Relaxed structures: Pm-3m BaMoO3(100) on Cmcm ZrSi2(010)

4 cells of BaMoO3(100) on 5 of ZrSi2(010), with [001] along [10-2]; the film is strained by +2.1% and +1.6% in the plane and −1.1% along its normal. The learned potential PET-MAD placed the film on the substrate, for up to three pairs of terminations. DFT then relaxed up to 6 Å on each side of the interface, with the rest of the substrate held and the rest of the film rigid, and the same atoms of each slab alone.

The interface (12 Ba, 12 Mo, 36 O, 40 Si and 20 Zr atoms), relaxed in r2SCAN+rVV10:
120
Lattice="-7.3272 3.682 0 -3.6636 -7.3641 0 0 0 38.4" pbc="T T F"
Si -6.416 -5.528 6.924
Si -2.752 -5.528 6.924
Si -8.241 -3.681 6.926
Si -4.578 -3.681 6.926
Si -6.416 -1.846 6.924
Si -2.752 -1.846 6.924
Si -8.241 0.001 6.926
Si -4.578 0.001 6.926
Si -0.914 0.001 6.926
Si -6.416 1.836 6.924
Zr -4.581 -5.526 9.099
Zr -8.245 -1.844 9.099
Zr -4.581 -1.844 9.099
Zr -0.917 -1.844 9.099
Zr -4.581 1.838 9.099
Si -10.076 -3.684 9.841
Si -6.413 -3.684 9.841
Si -2.749 -3.684 9.841
Si -6.413 -0.002 9.841
Si -2.749 -0.002 9.841
Si -8.243 -3.682 11.399
Si -4.58 -3.682 11.399
Si -8.243 0 11.399
Si -4.58 0 11.399
Si -0.916 0 11.399
Zr -6.411 -5.523 12.194
Zr -2.748 -5.523 12.194
Zr -6.411 -1.841 12.194
Zr -2.748 -1.841 12.194
Zr -6.411 1.841 12.194
Si -4.58 -5.523 14.332
Si -10.075 -3.682 14.33
Si -6.411 -3.682 14.33
Si -2.748 -3.682 14.33
Si -8.243 -1.841 14.332
Si -4.58 -1.841 14.332
Si -0.916 -1.841 14.332
Si -6.411 0 14.33
Si -2.748 0 14.33
Si -4.58 1.841 14.332
Zr -8.244 -3.719 16.466
Zr -4.545 -3.7 16.463
Zr -8.243 0 16.455
Zr -4.614 0.018 16.463
Zr -0.915 0.037 16.466
Si -6.46 -1.898 17.246
Si -2.698 -1.784 17.245
Si -6.411 -5.523 17.363
Si -10.005 -1.886 17.4
Si -6.481 1.885 17.4
Si -4.579 -1.841 18.651
Si -4.404 -5.635 18.995
Si -8.257 -2.119 18.985
Si -0.901 -1.562 18.985
Si -4.754 1.953 18.994
Zr -6.147 -3.768 19.521
Zr -2.628 -3.505 19.504
Zr -6.529 -0.177 19.504
Zr -3.011 0.085 19.52
Zr -10.074 -3.682 20.623
Mo -3.996 -4.784 21.473
O -2.779 -3.01 21.535
Mo -7.508 -2.449 21.474
Mo -1.648 -1.233 21.473
O -6.379 -0.672 21.535
Mo -5.161 1.102 21.473
O -5.724 -3.612 21.565
O -3.433 -0.07 21.565
O -4.469 -6.733 21.879
O -8.351 -4.313 21.879
O -9.462 -1.97 21.873
O -7.022 1.97 21.873
Ba -4.578 -1.841 23.401
Ba -6.41 -5.523 23.594
Ba -8.242 0 23.581
O -3.807 -4.566 23.686
O -7.299 -2.606 23.688
O -1.857 -1.077 23.687
O -5.349 0.884 23.686
Ba -10.073 -3.683 23.867
Mo -3.694 -4.575 25.627
Mo -7.298 -2.728 25.627
Mo -1.858 -0.955 25.627
Mo -5.462 0.892 25.628
O -4.617 -6.448 25.655
O -8.203 -4.598 25.655
O -5.507 -3.657 25.662
O -2.77 -2.775 25.665
O -9.164 -1.802 25.657
O -6.386 -0.907 25.665
O -3.65 -0.026 25.662
O -7.32 1.801 25.658
Ba -6.413 -5.525 27.586
O -3.661 -4.602 27.608
Ba -10.076 -3.684 27.586
O -7.325 -2.761 27.608
Ba -4.581 -1.843 27.586
O -1.829 -0.92 27.608
Ba -8.245 -0.002 27.586
O -5.493 0.921 27.608
O -4.577 -6.445 29.633
O -8.241 -4.604 29.633
Mo -3.663 -4.603 29.618
O -5.493 -3.684 29.63
Mo -7.326 -2.762 29.618
O -2.745 -2.763 29.633
O -9.157 -1.843 29.63
O -6.409 -0.922 29.633
Mo -1.831 -0.921 29.618
O -3.662 -0.002 29.63
Mo -5.495 0.92 29.618
O -7.325 1.839 29.63
Ba -6.41 -5.522 31.475
Ba -10.074 -3.681 31.475
Ba -4.579 -1.84 31.475
Ba -8.242 0.001 31.475
O -3.66 -4.607 31.593
O -7.323 -2.766 31.593
O -1.828 -0.925 31.593
O -5.491 0.916 31.593

The strained slab of Pm-3m BaMoO3(100) alone (12 Ba, 12 Mo and 36 O atoms), relaxed in r2SCAN+rVV10:
60
Lattice="-7.3272 3.682 0 -3.6636 -7.3641 0 0 0 23.04" pbc="T T F"
O -4.573 -6.441 6.561
O -8.237 -4.599 6.561
Mo -3.659 -4.603 6.619
O -5.49 -3.681 6.56
Mo -7.323 -2.762 6.619
O -2.741 -2.759 6.561
O -9.154 -1.84 6.56
O -6.405 -0.917 6.561
Mo -1.827 -0.921 6.619
O -3.658 0.001 6.56
Mo -5.491 0.92 6.619
O -7.322 1.842 6.56
Ba -6.407 -5.522 8.431
Ba -10.07 -3.681 8.431
Ba -4.575 -1.84 8.431
Ba -8.238 0.001 8.431
O -3.657 -4.6 8.566
O -7.32 -2.759 8.566
O -1.825 -0.918 8.566
O -5.489 0.923 8.566
O -4.573 -6.442 10.541
O -8.237 -4.601 10.541
Mo -3.658 -4.601 10.547
O -5.489 -3.681 10.541
Mo -7.321 -2.76 10.547
O -2.741 -2.76 10.541
O -9.153 -1.84 10.541
O -6.405 -0.919 10.541
Mo -1.826 -0.919 10.547
O -3.658 0.001 10.541
Mo -5.489 0.922 10.547
O -7.321 1.842 10.541
Ba -6.408 -5.523 12.485
O -3.656 -4.6 12.506
Ba -10.071 -3.682 12.485
O -7.32 -2.759 12.506
Ba -4.576 -1.841 12.485
O -1.824 -0.918 12.506
Ba -8.239 0 12.485
O -5.488 0.923 12.506
O -4.572 -6.443 14.532
O -8.236 -4.602 14.532
Mo -3.658 -4.601 14.517
O -5.488 -3.682 14.529
Mo -7.321 -2.76 14.517
O -2.74 -2.761 14.532
O -9.152 -1.841 14.529
O -6.404 -0.92 14.532
Mo -1.826 -0.919 14.517
O -3.656 0 14.529
Mo -5.49 0.922 14.517
O -7.32 1.841 14.529
Ba -6.405 -5.52 16.374
Ba -10.069 -3.679 16.374
Ba -4.573 -1.838 16.374
Ba -8.237 0.003 16.374
O -3.655 -4.605 16.492
O -7.318 -2.764 16.492
O -1.823 -0.923 16.492
O -5.486 0.918 16.492

The interface (12 Ba, 12 Mo, 36 O, 40 Si and 20 Zr atoms), relaxed in r2SCAN+rVV10:
120
Lattice="-7.3272 3.682 0 -3.6636 -7.3641 0 0 0 38.4" pbc="T T F"
Si -4.582 -5.525 6.829
Si -8.246 -1.843 6.829
Si -4.582 -1.843 6.829
Si -0.919 -1.843 6.829
Si -4.582 1.839 6.829
Zr -10.078 -3.683 7.418
Zr -6.414 -3.683 7.418
Zr -2.751 -3.683 7.418
Zr -6.414 -0.001 7.418
Zr -2.751 -0.001 7.418
Si -6.412 -5.522 9.532
Si -2.748 -5.522 9.532
Si -8.245 -3.681 9.535
Si -4.581 -3.681 9.535
Si -6.412 -1.84 9.532
Si -2.748 -1.84 9.532
Si -8.245 0.001 9.535
Si -4.581 0.001 9.535
Si -0.918 0.001 9.535
Si -6.412 1.842 9.532
Zr -4.58 -5.523 11.683
Zr -8.243 -1.841 11.683
Zr -4.58 -1.841 11.683
Zr -0.916 -1.841 11.683
Zr -4.58 1.841 11.683
Si -10.075 -3.682 12.478
Si -6.411 -3.682 12.478
Si -2.748 -3.682 12.478
Si -6.411 0 12.478
Si -2.748 0 12.478
Si -8.243 -3.682 14.019
Si -4.58 -3.682 14.019
Si -8.243 0 14.019
Si -4.58 0 14.019
Si -0.916 0 14.019
Zr -6.411 -5.523 14.814
Zr -2.748 -5.523 14.814
Zr -6.411 -1.841 14.814
Zr -2.748 -1.841 14.814
Zr -6.411 1.841 14.814
Si -10.156 -3.672 16.939
Si -6.331 -3.692 16.939
Si -8.233 -1.759 16.944
Si -4.59 1.76 16.944
Si -4.58 -5.523 17.003
Si -2.73 -3.724 16.969
Si -4.614 -1.861 16.968
Si -6.412 0.001 17.006
Si -2.766 0.042 16.969
Si -8.209 1.863 16.968
Si -2.748 -1.84 18.703
Zr -8.243 -3.681 18.838
Zr -4.484 -3.692 19.264
Zr -4.591 -0.096 19.254
Zr -1.013 0.012 19.264
Zr -8.233 0.099 19.254
Si -6.584 -5.322 20.02
Si -9.904 -2.041 20.02
Si -6.622 -2.006 20.03
Si -6.201 2.009 20.03
Mo -2.749 -1.838 21.106
O -4.018 -3.422 21.448
O -4.324 -0.576 21.448
O -1.479 -0.257 21.447
O -8.501 0.576 21.448
Mo -4.579 -5.52 21.53
Mo -6.412 0.002 21.53
Mo -8.245 -3.678 21.676
O -6.564 -4.947 21.765
O -9.925 -2.418 21.768
O -6.979 -1.989 21.773
O -5.844 1.993 21.773
O -4.581 -5.518 23.708
O -8.243 -3.679 23.73
Ba -5.389 -2.786 23.669
Ba -9.133 -0.809 23.666
O -6.412 0.004 23.706
Ba -3.691 0.817 23.666
Ba -7.435 2.793 23.669
O -2.749 -1.837 23.771
Mo -4.58 -5.519 25.69
O -6.403 -4.596 25.692
Mo -8.244 -3.678 25.657
O -3.65 -3.683 25.718
O -10.085 -2.759 25.692
O -7.33 -1.825 25.694
Mo -2.748 -1.836 25.707
O -4.586 -0.93 25.718
Mo -6.412 0.004 25.691
O -1.847 0.01 25.718
O -8.238 0.939 25.717
O -5.494 1.835 25.693
O -4.579 -5.516 27.673
O -8.243 -3.675 27.673
Ba -5.499 -2.757 27.652
O -2.747 -1.835 27.673
Ba -9.163 -0.916 27.652
O -6.411 0.007 27.673
Ba -3.667 0.925 27.652
Ba -7.331 2.766 27.652
Mo -4.581 -5.517 29.684
O -6.411 -4.598 29.696
Mo -8.245 -3.676 29.684
O -3.663 -3.677 29.699
O -10.075 -2.757 29.696
O -7.327 -1.836 29.699
Mo -2.749 -1.835 29.684
O -4.58 -0.916 29.696
Mo -6.413 0.006 29.684
O -1.832 0.005 29.699
O -8.243 0.925 29.696
O -5.495 1.846 29.699
Ba -5.497 -2.754 31.541
Ba -9.16 -0.914 31.541
Ba -3.665 0.928 31.541
Ba -7.328 2.769 31.541
O -4.578 -5.522 31.659
O -8.241 -3.681 31.659
O -2.746 -1.839 31.659
O -6.41 0.001 31.659

The interface (12 Ba, 12 Mo, 36 O, 40 Si and 20 Zr atoms), relaxed in r2SCAN+rVV10:
120
Lattice="-7.3272 3.682 0 -3.6636 -7.3641 0 0 0 38.4" pbc="T T F"
Zr -8.247 -3.683 6.877
Zr -4.583 -3.683 6.877
Zr -8.247 -0.001 6.877
Zr -4.583 -0.001 6.877
Zr -0.92 -0.001 6.877
Si -6.413 -5.526 7.214
Si -2.75 -5.526 7.214
Si -6.413 -1.844 7.214
Si -2.75 -1.844 7.214
Si -6.413 1.838 7.214
Si -4.581 -5.524 8.901
Si -8.244 -1.842 8.901
Si -4.581 -1.842 8.901
Si -0.917 -1.842 8.901
Si -4.581 1.84 8.901
Zr -10.076 -3.684 9.809
Zr -6.413 -3.684 9.809
Zr -2.749 -3.684 9.809
Zr -6.413 -0.002 9.809
Zr -2.749 -0.002 9.809
Si -6.411 -5.523 11.921
Si -2.748 -5.523 11.921
Si -8.243 -3.682 11.922
Si -4.58 -3.682 11.922
Si -6.411 -1.841 11.921
Si -2.748 -1.841 11.921
Si -8.243 0 11.922
Si -4.58 0 11.922
Si -0.916 0 11.922
Si -6.411 1.841 11.921
Zr -4.58 -5.523 14.059
Zr -8.243 -1.841 14.059
Zr -4.58 -1.841 14.059
Zr -0.916 -1.841 14.059
Zr -4.58 1.841 14.059
Si -10.075 -3.682 14.854
Si -6.411 -3.682 14.854
Si -2.748 -3.682 14.854
Si -6.411 0 14.854
Si -2.748 0 14.854
Si -8.233 -3.715 16.384
Si -4.59 -3.714 16.386
Si -8.235 0.024 16.381
Si -4.587 0.027 16.4
Si -0.921 -0.004 16.394
Zr -6.414 -1.838 17.09
Zr -10.034 -1.852 17.174
Zr -2.779 -1.852 17.174
Zr -6.423 -5.556 17.296
Zr -6.411 1.888 17.279
Si -4.535 -5.462 19.223
Si -0.96 -1.823 19.219
Si -6.151 -3.581 19.278
Si -8.102 -1.982 19.275
Si -4.726 -1.592 19.287
Si -6.623 -0.061 19.255
Si -10.128 -3.511 19.393
Si -2.716 -0.18 19.388
Si -2.537 -3.748 19.469
Si -4.564 2.126 19.613
O -2.735 -3.688 21.146
O -4.576 1.814 21.278
Mo -7.398 -3.478 21.409
Mo -5.455 -0.215 21.413
Mo -3.743 -5.726 21.512
Mo -1.772 -1.664 21.532
O -5.513 -4.639 21.768
O -0.924 -0.01 21.83
O -7.311 0.939 21.775
O -9.187 -2.746 21.913
O -6.424 -1.847 21.895
O -3.664 -0.954 21.924
Ba -4.578 -2.84 23.498
Ba -8.266 -0.861 23.502
Ba -2.816 0.996 23.511
Ba -6.362 2.674 23.521
O -3.648 -5.436 23.683
O -7.359 -3.748 23.671
O -1.86 -1.949 23.678
O -5.481 0.05 23.676
Mo -3.665 -5.536 25.596
O -5.506 -4.609 25.637
Mo -7.343 -3.673 25.593
O -9.167 -2.767 25.626
O -6.419 -1.851 25.601
Mo -1.846 -1.844 25.596
O -3.668 -0.932 25.623
Mo -5.494 -0.025 25.589
O -0.924 -0.008 25.581
O -7.334 0.911 25.637
O -4.586 1.836 25.648
O -2.755 -3.689 25.668
O -3.67 -5.529 27.576
O -7.333 -3.688 27.576
Ba -4.59 -2.77 27.554
O -1.838 -1.847 27.576
Ba -8.253 -0.929 27.554
O -5.502 -0.006 27.576
Ba -2.758 0.912 27.554
Ba -6.421 2.753 27.554
Mo -3.671 -5.53 29.586
O -5.502 -4.611 29.598
Mo -7.335 -3.689 29.586
O -2.754 -3.69 29.601
O -9.166 -2.77 29.598
O -6.418 -1.849 29.601
Mo -1.84 -1.848 29.586
O -3.67 -0.929 29.598
Mo -5.503 -0.007 29.586
O -0.922 -0.008 29.601
O -7.334 0.912 29.598
O -4.586 1.833 29.601
Ba -4.587 -2.767 31.443
Ba -8.251 -0.926 31.443
Ba -2.755 0.915 31.443
Ba -6.419 2.756 31.443
O -3.668 -5.534 31.562
O -7.332 -3.693 31.562
O -1.837 -1.852 31.562
O -5.5 -0.011 31.562
